Relaxed structures: amorphous Si50Ca32Mg18 oxynitride with 47% N

A learned potential made each cell by melting and quenching, and DFT then relaxed it at 0 K.

A cell of the glass, with its volume free (Ca14Mg8N26O29Si23), relaxed in r2SCAN+rVV10:
100
Lattice="10.7381 0 0 0 10.7381 0 0 0 10.7381" pbc="T T T"
Mg 9.477 2.667 0.036
Mg 1.058 8.246 0.133
N 3.126 8.189 0.077
N 1.413 2.157 0.153
Ca 6.55 5.166 0.2
N 8.62 6.46 0.404
Si 0.779 0.602 0.535
O 10.344 4.451 0.659
Si 3.374 9.752 0.651
Mg 3.507 1.926 0.782
O 7.768 3.434 0.898
N 9.955 0.899 1.072
Mg 4.879 7.687 1.112
O 4.961 9.819 1.123
O 4.67 5.659 1.191
O 7.925 9.052 1.152
N 2.07 10.498 1.572
O 5.272 2.771 1.863
O 0.221 7.779 1.906
N 2.236 5.822 2.125
Si 6.939 2.835 2.187
Ca 1.201 3.606 2.332
Mg 9.408 8.894 2.492
Si 9.269 1.224 2.571
N 7.534 1.33 2.581
Ca 9.017 5.002 2.576
Si 3.876 5.775 2.654
Ca 6.617 9.968 2.738
N 2.95 1.986 2.807
Si 1.124 6.824 2.931
N 4.525 7.372 3.143
Si 2.474 0.358 3.17
N 9.903 2.698 3.325
Si 4.319 2.856 3.32
O 7.133 3.985 3.364
N 9.415 10.637 3.627
N 3.938 10.187 3.675
N 4.159 4.509 3.792
O 1.988 7.955 3.862
O 8.11 8.256 3.934
N 0.149 5.875 3.957
Si 3.573 8.47 4.049
N 1.432 0.076 4.491
N 5.191 1.983 4.522
Si 4.786 0.41 4.839
Si 10.541 2.857 4.852
Ca 6.113 7.301 4.905
Si 10.538 10.619 4.853
Ca 7.809 1.361 5.036
O 1.371 3.249 4.961
O 6.187 10.291 5.255
Ca 6.069 4.002 5.386
Si 8.822 8.194 5.437
Si 10.302 5.743 5.546
Ca 2.612 4.923 5.749
N 3.87 8.325 5.703
O 10.267 1.438 5.766
O 9.819 4.064 5.772
N 8.882 6.561 5.861
N 10.078 9.299 5.887
Ca 1.42 8.251 6.137
Ca 2.109 1.567 6.161
O 3.993 0.341 6.285
O 7.475 8.483 6.452
O 5.893 5.992 6.625
N 0.77 6.074 6.758
Si 3.935 9.513 6.897
Si 6.638 9.812 6.88
O 7.435 2.848 6.965
O 4.312 3.981 7.082
N 7.697 0.215 7.417
Mg 9.226 3.557 7.603
Si 4.949 5.351 7.773
Ca 7.786 6.653 7.939
N 2.564 9.436 7.889
N 5.341 9.358 7.87
Si 7.538 1.698 8.159
Si 0.482 5.426 8.304
Ca 9.694 10.135 8.316
O 2.107 1.425 8.394
O 3.82 6.286 8.43
N 1.424 4.074 8.573
Mg 5.012 2.989 8.709
N 9.543 5.162 8.742
O 8.978 2.053 8.9
O 5.972 4.758 8.894
Mg 4.028 8.094 9.002
Si 2.205 10.608 9.034
O 6.288 1.672 9.197
O 8.404 8.574 9.308
Si 1.995 2.786 9.439
O 0.598 6.472 9.815
O 3.559 3.171 9.946
N 0.814 10.217 9.924
Ca 6.248 10.248 9.953
O 3.525 0.132 10.097
Si 9.869 5.636 10.373
O 6.269 7.6 10.438
Ca 2.808 5.59 10.487
Si 7.886 7.921 10.719

A cell of the glass, with its volume free (Ca15Mg8N26O30Si23), relaxed in r2SCAN+rVV10:
102
Lattice="10.8726 0 0 0 10.8726 0 0 0 10.8726" pbc="T T T"
Mg 2.183 4.899 0.238
Si 0.29 0.232 0.284
N 7.335 1.058 0.492
N 10.323 1.784 0.48
Mg 6.198 10.161 0.525
N 4.846 2.361 0.615
N 9.672 10.308 0.569
O 5.43 7.954 0.683
Mg 8.732 8.532 0.673
O 0.471 4.3 0.803
Ca 5.211 4.712 0.805
Ca 9.66 5.744 1.185
Ca 3.174 7.565 1.234
O 1.528 0.287 1.312
O 4.564 10.723 1.488
N 3.171 5.391 1.905
Si 4.755 1.428 1.999
O 7.143 9.266 2.091
N 7.35 6.635 2.208
Si 6.221 7.865 2.156
Ca 7.91 2.525 2.427
O 1.622 8.644 2.492
O 6.309 4.181 2.799
O 6.08 1.453 2.929
O 10.23 7.321 2.851
O 3.539 1.754 3.03
Ca 1.343 2.042 2.998
O 8.853 4.577 3.016
Ca 10.47 10.155 2.982
O 4.9 7.964 3.066
Ca 3.225 10.173 3.25
Si 7.373 5.32 3.276
Si 2.486 5.058 3.41
O 1.137 4.148 3.504
Mg 6.775 10.633 3.502
Si 0.774 7.755 3.55
O 8.634 0.37 3.895
O 1.774 6.548 4.065
O 1.286 0.151 4.281
Mg 10.293 4.319 4.306
Ca 5.115 2.958 4.415
O 5.232 10.355 4.553
N 3.556 4.722 4.679
O 10.158 2.404 4.754
O 7.267 5.67 4.896
Ca 4.083 7.023 4.854
Si 8.819 1.518 5.049
O 7.532 2.49 4.984
N 0.239 8.633 4.957
Ca 8.93 7.419 5.086
N 2.929 9.154 5.497
Si 1.352 9.887 5.496
O 10.092 5.537 5.843
Si 4.557 9.704 5.846
Mg 7.226 3.978 6.168
Ca 1.197 6.708 6.322
Si 3.59 4.481 6.377
O 5.293 8.308 6.353
O 9.05 0.873 6.529
N 5.258 4.03 6.717
N 2.387 3.306 6.933
N 1.076 10.752 6.994
Mg 2.813 1.125 7.108
Ca 10.839 2.476 7.114
N 3.272 6.067 7.189
N 4.404 10.766 7.157
Ca 6.131 6.428 7.281
Si 9.505 5.591 7.426
N 8.581 7.022 7.552
N 8.717 4.073 7.653
O 7.059 10.508 7.75
Si 8.563 0.199 7.954
Ca 3.404 8.571 8.02
O 0.103 5.863 8.211
O 0.969 8.339 8.217
N 9.52 9.69 8.332
Si 0.36 9.909 8.272
Si 5.556 10.713 8.37
Mg 5.009 3.191 8.544
Si 2.356 3.245 8.685
O 3.173 1.832 8.884
Si 3.439 5.961 8.923
Si 8.827 8.07 8.913
N 8.788 1.497 9.085
Si 8.28 3.308 9.131
O 5.659 1.282 9.155
N 0.791 3.082 9.226
N 4.914 6.791 9.248
Si 0.575 7.056 9.32
N 3.432 4.351 9.493
N 5.045 9.62 9.591
O 0.959 10.602 9.702
N 6.724 3.504 9.787
N 2.132 6.72 9.925
Si 5.769 8.066 9.914
N 7.449 8.305 9.904
N 10.012 7.471 10.125
O 9.25 3.939 10.329
Ca 3.286 0.462 10.533
Si 6.218 2.063 10.541
Si 10.756 3.265 10.583
Si 8.9 0.88 10.789

A cell of the glass, with its volume free (Ca15Mg9N26O29Si22), relaxed in r2SCAN+rVV10:
101
Lattice="10.8803 0 0 0 10.8803 0 0 0 10.8803" pbc="T T T"
O 0.424 9.724 0.156
N 9.341 4.948 0.344
O 7.048 9.576 0.421
Ca 5.729 0.576 0.454
Mg 0.733 3.009 0.552
N 3.714 4.441 0.776
N 0.413 7.192 0.937
Ca 2.451 10.518 0.929
O 10.124 1.715 1.039
Si 8.528 2.111 1.034
Si 5.423 4.122 0.968
Ca 5.887 7.681 1.126
O 2.308 1.937 1.359
Si 10.519 5.717 1.358
N 6.509 5.298 1.517
Ca 2.603 6.458 1.468
Si 0.091 8.784 1.508
O 4.442 9.727 1.504
Si 8.175 4.962 1.56
O 7.547 1.046 1.767
Si 3.48 3.053 1.797
N 0.828 4.556 1.834
N 5.158 2.611 1.858
O 8.298 3.349 2.153
N 9.403 8.876 2.155
Mg 7.741 10.067 2.265
N 9.218 5.924 2.643
N 1.118 9.591 2.691
Ca 0.291 1.287 2.982
Si 8.831 7.548 3.036
O 7.212 7.669 3.126
Si 4.539 9.443 3.128
Mg 6.764 2.439 3.293
O 2.983 3.578 3.29
Si 1.486 4.424 3.42
N 4.155 7.724 3.386
O 6.059 9.962 3.557
O 9.304 0.494 3.763
N 1.825 6 3.926
Ca 5.912 5.962 3.933
N 3.513 10.552 3.972
Si 2.018 9.777 4.127
N 0.645 3.231 4.343
Mg 10.153 9.701 4.26
O 6.936 4.131 4.359
Ca 9.088 4.292 4.45
Si 3.002 7.055 4.499
O 9.385 7.89 4.553
Ca 2.717 1.917 4.92
Mg 5.33 0.393 5.036
O 2.095 8.379 5.038
O 1.026 10.738 5.046
Si 8.692 0.922 5.232
N 7.104 1.406 5.18
Ca 7.22 8.69 5.309
Ca 0.225 6.991 5.593
O 9.589 2.234 5.822
N 3.709 6.243 5.918
O 4.491 1.963 6.049
Si 0.169 3.06 5.99
N 8.95 10.36 6.161
Ca 6.275 3.36 6.277
N 6.586 6.672 6.265
N 10.627 4.646 6.514
O 5.593 9.942 6.477
N 1.264 2.103 6.946
Si 5.083 6.666 6.858
Mg 1.376 -0.001 7.023
O 9.651 7.923 7.32
Si 2.849 5.87 7.45
Ca 7.148 0.415 7.554
N 1.472 6.837 7.57
Si 9.439 9.514 7.558
O 3.267 10.585 7.665
Si 0.528 5.393 7.829
Si 4.663 9.758 7.807
Mg 4.224 1.497 7.9
O 4.419 8.11 7.874
N 2.028 4.5 8.206
Ca 8.095 6.443 8.161
O 0.012 10.092 8.152
O 6.043 2.212 8.336
N 4.442 5.797 8.318
Si 1.656 2.832 8.424
O 7.781 4.157 8.409
N 8.35 9.733 8.88
O 10.33 5.714 8.968
O 3.042 2.336 9.164
N 5.559 10.26 9.152
Si 6.963 3.104 9.339
Si 4.828 7.204 9.333
Ca 0.299 7.903 9.381
O 0.387 2.767 9.501
Mg 9.515 3.971 9.49
Mg 3.806 4.194 9.609
N 6.452 7.565 9.59
Si 6.913 9.241 9.689
Ca 9.965 0.335 9.965
O 5.772 3.814 10.231
N 8.098 2.262 10.275
O 3.881 7.345 10.606

A cell of the glass, with its volume free (Ca14Mg8N26O29Si23), relaxed in r2SCAN+rVV10:
100
Lattice="10.8224 0 0 0 10.8224 0 0 0 10.8224" pbc="T T T"
O 9.712 0.965 0.018
O 6.258 3.824 0.635
Mg 10.086 5.51 0.589
Ca 1.553 0.526 0.707
N 4.494 9.186 0.664
N 3.543 1.886 0.852
Si 9.456 2.324 0.936
N 8.217 6.433 0.888
N 2.777 6.86 1.014
O 7.898 10.03 1.076
Ca 5.584 0.483 1.171
O 0.861 4.867 1.593
Ca 6.493 8.312 1.633
Ca 10.778 8.379 1.585
Si 3.364 8.405 1.67
N 8.024 1.997 1.782
O 0.004 2.12 2.004
Si 6.865 3.197 1.977
Si 2.297 5.528 2.017
N 3.696 4.571 2.109
O 2.042 9.313 2.064
Si 3.736 2.84 2.256
Si 8.046 6.052 2.518
Mg 8.346 0.209 2.812
N 5.437 2.45 2.778
O 7.778 4.392 2.775
O 4.12 7.881 3.038
N 9.533 6.67 3.19
Mg 4.847 5.976 3.274
N 6.731 6.745 3.327
N 2.512 2.389 3.414
O 6.513 10.802 3.425
Si 0.779 2.342 3.516
Mg 0.092 5.268 3.504
O 1.902 6.051 3.538
N 9.781 9.549 3.531
Si 5.796 1.339 4.064
O 0.736 0.77 4.246
Si 9.541 8.022 4.258
N 0.149 3.552 4.549
Ca 2.378 8 4.511
O 9.007 1.091 4.578
Si 10.143 10.774 4.731
O 4.574 0.595 4.846
Mg 2.68 0.837 4.793
Ca 8.404 3.358 4.79
Ca 2.631 4.325 4.942
O 4.73 5.006 4.95
Si 7.02 6.734 5.024
O 6.564 2.191 5.194
O 8.177 7.999 5.235
O 0.018 7.722 5.28
Ca 6.296 9.606 5.515
O 7.817 5.434 5.577
N 5.712 7.341 5.924
O 3.004 6.509 6.118
Si 4.61 6.101 6.168
N 10.191 10.167 6.288
O 1.935 9.028 6.49
Mg 0.232 3.556 6.629
Si 0.287 8.832 6.592
O 2.876 0.973 6.723
Ca 5.129 2.055 6.864
Ca 9.045 6.37 7.23
O 6.48 0.221 7.258
N 2.332 3.545 7.304
Ca 9.062 0.868 7.614
O 0.359 1.821 7.555
O 4.667 5.233 7.558
Si 1.974 1.882 7.733
Mg 2.114 7.177 7.692
N 0.085 7.84 7.921
N 9.987 4.46 8.029
Ca 3.049 10.055 8.207
Si 3.425 4.432 8.314
O 7.936 2.63 8.64
O 5.311 9.356 8.817
Si 6.251 10.721 8.832
Si 8.842 3.918 9.115
N 4.379 3.369 9.233
N 2.381 1.336 9.317
O 7.577 5.064 9.339
N 2.503 5.443 9.321
O 8.648 7.378 9.277
N 3.08 8.03 9.381
O 7.821 10.518 9.352
Si 10.267 7.935 9.484
Ca 0.861 3.792 9.591
N 5.403 1.058 9.7
Mg 6.359 3.021 9.693
Si 3.873 1.914 10
Si 4.705 8.319 9.996
Si 7.5 6.525 10.175
Si 2.114 6.84 10.232
N 5.923 7.141 10.308
N 10.183 9.376 10.355
N 0.404 6.907 10.463
Si 8.876 10.357 10.635
N 9.593 3.648 10.697
Ca 4.606 5.2 10.821

A cell of the glass, with its volume free (Ca15Mg8N26O30Si23), relaxed in r2SCAN+rVV10:
102
Lattice="10.9941 0 0 0 10.9941 0 0 0 10.9941" pbc="T T T"
N 0.559 6.796 0.317
O 5.243 10.065 0.398
Mg 7.198 9.972 0.551
N 2.076 4.322 0.813
O 1.354 0.934 1.125
Si 9.078 1.438 1.176
O 9.382 2.991 1.213
Ca 1.334 9.566 1.304
O 7.622 0.775 1.44
Mg 0.268 3.589 1.426
N 4.148 6.147 1.439
O 6.278 3.747 1.497
Ca 8.283 4.922 1.512
Si 0.069 6.596 1.961
Si 2.806 5.268 2.067
Ca 5.072 8.158 2.138
O 7.288 8.822 2.096
Ca 5.556 1.602 2.205
O 10.035 0.725 2.339
O 10.447 5.115 2.288
N 9.885 7.688 2.491
Si 0.686 1.119 2.599
Mg 5.376 4.936 2.847
N 1.633 6.495 2.799
Si 8.191 7.762 2.975
O 3.052 8.973 2.96
O 3.475 1.5 3.097
N 0.92 2.663 3.189
N 7.241 6.318 3.191
N 3.376 4.227 3.258
O 1.168 10.884 3.57
Si 2.599 2.776 3.689
Ca 8.309 10.7 3.691
Si 2.432 7.662 3.804
Mg 3.161 10.76 3.902
N 6.265 0.595 4.4
Ca 10.99 4.498 4.429
Mg 10.32 7.782 4.428
O 3.741 6.988 4.51
N 8.415 8.58 4.499
Si 7.298 5.455 4.723
N 5.998 4.388 4.823
N 1.324 8.266 4.967
N 8.784 4.587 5.156
O 2.514 2.801 5.329
Mg 0.764 10.259 5.348
Ca 7.256 2.591 5.442
Ca 3.852 4.787 5.482
Si 5.511 10.88 5.692
N 9.794 0.034 5.881
Si 7.605 8.262 5.93
N 3.749 10.586 5.885
N 10.55 6.521 6.068
N 7.468 6.576 6.139
Ca 4 8.153 6.406
N 6.218 9.247 6.363
Si 9.06 5.723 6.452
Si 0.776 7.636 6.498
Si 9.837 9.773 7.125
Si 9.662 1.17 7.188
Mg 1.939 2.619 7.168
O 8.655 8.661 7.173
N 0.447 9.205 7.218
N 5.583 0.556 7.384
O 8.361 2.103 7.422
O 2.05 7.047 7.404
O 4.453 6.162 7.467
Si 3.819 0.137 7.587
O 0.047 1.984 7.558
O 2.541 4.397 7.556
O 8.742 5.189 7.95
Si 5.941 9.912 7.962
Ca 6.426 5.092 8.052
Si 3.002 5.808 8.118
N 2.693 1.087 8.347
N 9.623 10.881 8.408
Mg 0.922 0.18 8.467
N 4.325 9.613 8.566
O 10.312 7.406 9.037
Ca 6.947 1.278 9.234
Ca 9.454 3.468 9.156
O 6.96 9.853 9.185
Ca 8.18 7.838 9.385
Ca 1.374 8.232 9.399
N 0.188 4.772 9.801
N 2.856 6.138 9.789
O 7.331 3.296 9.973
N 5.369 4.981 10.115
Si 10.314 6.225 10.137
Si 9.859 10.539 10.061
O 0.444 10.21 10.158
Si 4.373 9.207 10.296
O 5.094 7.683 10.405
O 9.491 1.061 10.623
Si 1.518 5.394 10.641
Ca 2.878 2.018 10.729
O 8.805 6.083 10.708
Si 4.384 6.171 10.738
O 5.114 2.184 10.794
O 2.871 9.114 10.828
O 8.942 9.481 10.81
Si 5.967 3.607 10.857

A cell of the glass, with its volume free (Ca14Mg8N26O29Si23), relaxed in r2SCAN+rVV10:
100
Lattice="10.8664 0 0 0 10.8664 0 0 0 10.8664" pbc="T T T"
Si 6.481 5.248 0.012
N 9.417 7.858 0.13
O 2.24 4.704 0.21
Si 3.58 1.288 0.428
Si 8.683 9.414 0.625
N 1.915 1.218 0.723
Ca 5.626 9.053 0.66
N 4.946 5.158 0.755
Si 9.219 3.724 0.867
N 10.423 4.88 0.864
O 9.796 10.513 0.944
O 4.302 10.766 0.919
N 7.687 4.557 1.151
O 1.012 7.864 1.238
Mg 8.856 6.428 1.406
N 4.62 2.355 1.61
Ca 3.002 6.516 1.733
O 7.661 9.19 1.878
O 9.614 2.603 2.038
Ca 1.341 3.108 2.022
Si 4.509 4.08 1.977
O 4.3 8.399 2.611
O 7.286 1.775 2.742
O 3.116 4.479 2.688
Ca 2.714 10.463 2.654
Si 7.186 4.782 2.835
Si 0.456 7.859 2.822
O 7.177 6.401 2.943
O 9.727 7.49 2.912
Ca 10.309 0.132 3.018
Si 5.705 2.202 3.024
N 5.716 3.967 3.216
Si 8.664 2.555 3.436
O 0.772 9.286 3.477
O 1.308 6.696 3.58
Mg 7.769 8.128 3.585
O 1.251 1.222 3.853
N 8.287 4.112 3.875
Ca 10.123 5.441 4.008
O 0.613 3.727 4.174
Si 4.47 8.447 4.262
N 5.167 1.395 4.411
N 9.551 1.668 4.549
Ca 2.55 4.812 4.828
O 4.307 6.938 4.836
N 3.512 9.787 4.835
Si 0.359 2.244 4.878
N 5.995 9.398 4.913
Si 4.859 10.762 5.244
Ca 5.801 5.273 5.416
O 7.874 7.732 5.621
O 4.146 3.662 5.771
Si 5.048 2.356 5.913
Ca 0.975 7.623 5.896
Ca 1.937 0.223 5.986
N 10.043 6.177 6.071
Si 6.853 8.842 6.337
Ca 8.179 1.348 6.395
O 6.51 2.921 6.359
N 0.883 2.211 6.454
N 4.602 0.903 6.763
O 1.894 5.655 6.798
Si 8.664 6.677 6.793
O 7.374 5.611 7.114
O 0.526 9.561 7.06
Ca 10.844 4.316 7.164
N 7.689 10.036 7.203
O 5.809 7.99 7.264
O 9.064 2.995 7.848
Mg 7.298 3.807 7.895
Si 2.863 6.364 7.854
N 2.537 7.981 7.904
Mg 4.288 8.921 7.976
Mg 9.698 9.518 8.127
N 8.855 7.574 8.215
Si 1.62 9.351 8.335
N 2.689 10.669 8.312
Mg 6.011 6.401 8.399
Si 4.208 0.588 8.531
N 4.164 5.663 8.501
Ca 1.532 2.014 8.672
Si 7.03 10.488 8.757
N 7.543 1.218 8.943
N 5.358 10.28 9.042
O 10.341 0.936 9.129
Si 9.063 1.929 9.093
O 0.547 3.923 9.273
O 6.426 4.196 9.606
N 4.056 1.926 9.686
Si 8.184 7.735 9.708
N 0.594 9.219 9.683
Mg 3.913 4.281 9.921
O 0.728 6.498 9.88
N 7.816 9.471 9.987
N 6.886 6.799 10.3
O 8.891 2.782 10.479
Si 0.746 4.954 10.481
Si 0.237 7.876 10.591
Mg 0.44 0.139 10.685
Ca 6.422 2.138 10.692
